Relaxed crystal structures

YTh2S (R3m), relaxed in r2SCAN:
{"group": "R3m", "cell": {"a": 3.731, "c": 28.219}, "sites": [["S", "3a", 0, 0, 0], ["Th", "3a", 0, 0, 0.2647], ["Th", "3a", 0, 0, 0.4961], ["Y", "3a", 0, 0, 0.7289]]}

YTh2O (P-3m1), relaxed in r2SCAN:
{"group": "P-3m1", "cell": {"a": 3.643, "c": 18.459}, "sites": [["Y", "2d", "1/3", "2/3", 0.0814], ["Th", "2c", 0, 0, 0.2656], ["Th", "2d", "1/3", "2/3", 0.5773], ["O", "2d", "1/3", "2/3", 0.952]]}

YTh2O (P-3m1), no spin, relaxed in r2SCAN:
{"group": "P-3m1", "cell": {"a": 3.64, "c": 18.474}, "sites": [["Y", "2d", "1/3", "2/3", 0.0814], ["Th", "2c", 0, 0, 0.2664], ["Th", "2d", "1/3", "2/3", 0.577], ["O", "2d", "1/3", "2/3", 0.9519]]}

Y3Th2CoC2 (Pmmm), relaxed in r2SCAN:
{"group": "Pmmm", "cell": {"a": 3.646, "b": 3.63, "c": 13.725}, "sites": [["Co", "1f", 0.5, 0.5, 0], ["C", "1e", 0, 0.5, 0], ["Y", "2q", 0, 0, 0.1214], ["Th", "2t", 0.5, 0.5, 0.321], ["Y", "1c", 0, 0, 0.5], ["C", "1h", 0.5, 0.5, 0.5]]}

YThCTe (R3m), relaxed in r2SCAN:
{"group": "R3m", "cell": {"a": 3.911, "c": 21.511}, "sites": [["C", "3a", 0, 0, 0], ["Th", "3a", 0, 0, 0.2725], ["Te", "3a", 0, 0, 0.4977], ["Y", "3a", 0, 0, 0.7312]]}

YThSbP (R3m), relaxed in r2SCAN:
{"group": "R3m", "cell": {"a": 4.243, "c": 21.105}, "sites": [["P", "3a", 0, 0, 0], ["Th", "3a", 0, 0, 0.2567], ["Sb", "3a", 0, 0, 0.4952], ["Y", "3a", 0, 0, 0.7391]]}

Y2Th2SbAs3 (R-3m), relaxed in r2SCAN:
{"group": "R-3m", "cell": {"a": 4.248, "c": 41.748}, "sites": [["Sb", "3a", 0, 0, 0], ["Th", "6c", 0, 0, 0.1254], ["As", "6c", 0, 0, 0.2501], ["Y", "6c", 0, 0, 0.3773], ["As", "3b", 0, 0, 0.5]]}

Y2Th2FeC3 (Immm), relaxed in r2SCAN:
{"group": "Immm", "cell": {"a": 3.793, "b": 3.784, "c": 21.73}, "sites": [["Fe", "2a", 0, 0, 0], ["C", "2d", 0.5, 0, 0.5], ["Y", "4i", 0, 0, 0.426], ["Th", "4i", 0, 0, 0.1925], ["C", "4i", 0, 0, 0.3089]]}

Y3ThCoC3 (Imm2), relaxed in r2SCAN:
{"group": "Imm2", "cell": {"a": 3.736, "b": 3.642, "c": 21.752}, "sites": [["Co", "2a", 0, 0, 0], ["C", "2b", 0, 0.5, 0.0011], ["Y", "2a", 0, 0, 0.4277], ["Y", "2a", 0, 0, 0.5749], ["Th", "2a", 0, 0, 0.1995], ["Y", "2a", 0, 0, 0.8128], ["C", "2a", 0, 0, 0.3139], ["C", "2a", 0, 0, 0.6867]]}
